Relaxed surfaces of Ba4Ta7O15 (P4/mmm)

Miller indices refer to the conventional cell with roughly a = 4.1 Å, c = 20.4 Å. A slab's termination, or an adsorbate's site, needn't be the most stable one. Unless it was free, the lattice is the bulk crystal's, which may come from another functional.

A (001) slab with Ba2Ta2O8 beyond the crystal's formula (Ba10O38Ta16), relaxed in r2SCAN:
64
Lattice="4.1401 0 0 0 8.2802 0 0 0 40.321" pbc="T T F"
Ba 2.07 6.21 7.976
O 0 4.472 8.085
O 0 7.948 8.085
Ta 0 0.041 9.868
Ta 0 4.099 9.868
O 0 2.07 10.029
O 2.07 4.164 10.049
O 2.07 8.257 10.049
O 0 6.21 10.175
Ba 2.07 2.07 11.935
Ba 2.07 6.21 11.981
O 0 0.031 12.057
O 0 4.11 12.057
Ta 0 0.005 14.04
O 2.07 0.004 14.039
Ta 0 4.136 14.04
O 2.07 4.136 14.039
O 0 6.21 14.036
O 0 2.07 14.051
O 0 4.143 16.008
O 0 8.277 16.008
Ba 2.07 2.07 16.097
Ba 2.07 6.21 16.099
O 2.07 0 18.031
O 0 2.07 18.03
O 2.07 4.14 18.031
O 0 6.21 18.031
Ta 0 0 18.177
Ta 0 4.14 18.177
Ta 2.07 0 20.16
Ta 0 2.07 20.16
O 2.07 2.07 20.16
Ta 2.07 4.14 20.16
Ta 0 6.21 20.161
O 2.07 6.21 20.161
Ta 0 0 22.144
Ta 0 4.14 22.144
O 2.07 0 22.29
O 0 2.07 22.29
O 2.07 4.14 22.29
O 0 6.21 22.291
Ba 2.07 2.07 24.222
Ba 2.07 6.21 24.224
O 0 0.003 24.313
O 0 4.137 24.313
O 0 2.07 26.285
Ta 0 4.145 26.281
O 2.07 4.144 26.282
O 0 6.21 26.27
Ta 0 8.276 26.281
O 2.07 8.276 26.282
Ba 2.07 2.07 28.34
O 0 4.171 28.264
O 0 8.25 28.264
Ba 2.07 6.21 28.386
O 0 2.07 30.146
O 2.07 0.023 30.272
O 2.07 4.117 30.272
O 0 6.21 30.292
Ta 0 4.181 30.453
Ta 0 8.239 30.453
O 0 0.332 32.236
O 0 3.808 32.236
Ba 2.07 2.07 32.345

A (001) slab with Ba6Ta6O20 beyond the crystal's formula (Ba14O50Ta20), relaxed in r2SCAN:
84
Lattice="4.1401 0 0 0 8.2802 0 0 0 48.5122" pbc="T T F"
Ba 2.07 2.07 7.97
O 0 0.341 8.097
O 0 3.799 8.097
Ta 0 4.178 9.883
Ta 0 8.243 9.883
O 0 6.21 10.026
O 2.07 0.027 10.052
O 2.07 4.113 10.052
O 0 2.07 10.188
Ba 2.07 6.21 11.929
Ba 2.07 2.07 11.979
O 0 4.177 12.054
O 0 8.243 12.054
Ta 0 4.145 14.045
Ta 0 8.275 14.045
O 0 2.07 14.068
O 2.07 4.143 14.073
O 0 6.21 14.086
O 2.07 8.277 14.073
O 0 0.002 16.09
Ba 2.07 2.07 16.079
O 0 4.138 16.09
Ba 2.07 6.21 16.078
Ta 0 0 18.123
O 2.07 0 18.104
O 0 2.07 18.104
Ta 0 4.14 18.123
O 2.07 4.14 18.104
O 0 6.21 18.103
O 0 0 20.11
O 0 4.14 20.11
Ba 2.07 2.07 20.191
Ba 2.07 6.21 20.191
O 2.07 0 22.126
O 0 2.07 22.126
O 2.07 4.14 22.126
O 0 6.21 22.126
Ta 0 0 22.267
Ta 0 4.14 22.267
Ta 2.07 0 24.256
Ta 0 2.07 24.256
O 2.07 2.07 24.256
Ta 2.07 4.14 24.256
Ta 0 6.21 24.256
O 2.07 6.21 24.256
Ta 0 0 26.245
Ta 0 4.14 26.245
O 2.07 0 26.387
O 0 2.07 26.387
O 2.07 4.14 26.387
O 0 6.21 26.387
Ba 2.07 2.07 28.321
Ba 2.07 6.21 28.321
O 0 0 28.402
O 0 4.14 28.402
Ta 0 0 30.389
O 2.07 0 30.408
O 0 2.07 30.41
Ta 0 4.14 30.389
O 2.07 4.14 30.408
O 0 6.21 30.409
Ba 2.07 2.07 32.434
O 0 4.142 32.422
Ba 2.07 6.21 32.433
O 0 8.278 32.422
O 2.07 0.003 34.439
O 0 2.07 34.427
O 2.07 4.137 34.439
O 0 6.21 34.444
Ta 0 0.005 34.467
Ta 0 4.135 34.467
O 0 0.037 36.458
O 0 4.103 36.458
Ba 2.07 6.21 36.533
Ba 2.07 2.07 36.583
O 0 6.21 38.324
O 0 2.07 38.486
O 2.07 4.167 38.461
O 2.07 8.253 38.461
Ta 0 0.037 38.629
Ta 0 4.103 38.629
O 0 4.482 40.415
O 0 7.939 40.415
Ba 2.07 6.21 40.542

A (001) slab with Ba2Ta5O11 beyond the crystal's formula (Ba14O56Ta26), relaxed in r2SCAN:
96
Lattice="4.1401 0 0 0 8.2802 0 0 0 52.5806" pbc="T T F"
Ba 2.07 2.07 7.91
O 0 0.351 8.058
O 0 3.789 8.058
Ta 0 4.182 9.848
Ta 0 8.238 9.848
O 0 6.21 9.944
O 2.07 0.032 9.987
O 2.07 4.108 9.987
O 0 2.07 10.131
Ba 2.07 2.07 11.938
Ba 2.07 6.21 11.912
O 0 4.184 11.957
O 0 8.236 11.957
O 0 2.07 13.962
O 2.07 4.144 13.964
O 0 6.21 13.97
O 2.07 8.277 13.964
Ta 0 4.144 14.06
Ta 0 8.276 14.06
Ta 2.07 0 16.079
Ta 0 2.07 16.078
O 2.07 2.07 16.095
Ta 2.07 4.14 16.079
Ta 0 6.21 16.082
O 2.07 6.21 16.1
Ta 0 0.001 18.07
Ta 0 4.14 18.07
O 2.07 0.001 18.22
O 0 2.07 18.218
O 2.07 4.139 18.22
O 0 6.21 18.222
Ba 2.07 2.07 20.14
Ba 2.07 6.21 20.14
O 0 0.001 20.24
O 0 4.139 20.24
Ta 0 0 22.218
O 2.07 0 22.241
O 0 2.07 22.242
Ta 0 4.14 22.218
O 2.07 4.14 22.241
O 0 6.21 22.241
O 0 0 24.243
O 0 4.14 24.243
Ba 2.07 2.07 24.252
Ba 2.07 6.21 24.252
Ta 0 0 26.29
O 2.07 0 26.29
O 0 2.07 26.29
Ta 0 4.14 26.29
O 2.07 4.14 26.29
O 0 6.21 26.29
O 0 0 28.338
Ba 2.07 2.07 28.329
O 0 4.14 28.338
Ba 2.07 6.21 28.329
O 2.07 0 30.339
O 0 2.07 30.34
O 2.07 4.14 30.339
O 0 6.21 30.339
Ta 0 0 30.362
Ta 0 4.14 30.362
O 0 -0.001 32.341
O 0 4.141 32.341
Ba 2.07 2.07 32.441
Ba 2.07 6.21 32.441
O 2.07 -0.001 34.361
O 0 2.07 34.359
O 2.07 4.141 34.361
O 0 6.21 34.363
Ta 0 -0.001 34.511
Ta 0 4.141 34.511
Ta 2.07 0 36.501
Ta 0 2.07 36.499
O 2.07 2.07 36.481
Ta 2.07 4.14 36.501
Ta 0 6.21 36.503
O 2.07 6.21 36.485
Ta 0 0.004 38.521
Ta 0 4.136 38.521
O 2.07 0.004 38.617
O 0 2.07 38.611
O 2.07 4.137 38.617
O 0 6.21 38.619
O 0 0.044 40.624
O 0 4.096 40.624
Ba 2.07 6.21 40.642
Ba 2.07 2.07 40.668
O 0 6.21 42.45
O 0 2.07 42.636
O 2.07 4.172 42.594
O 2.07 8.248 42.594
Ta 0 0.042 42.733
Ta 0 4.098 42.733
O 0 4.491 44.522
O 0 7.929 44.522
Ba 2.07 6.21 44.671
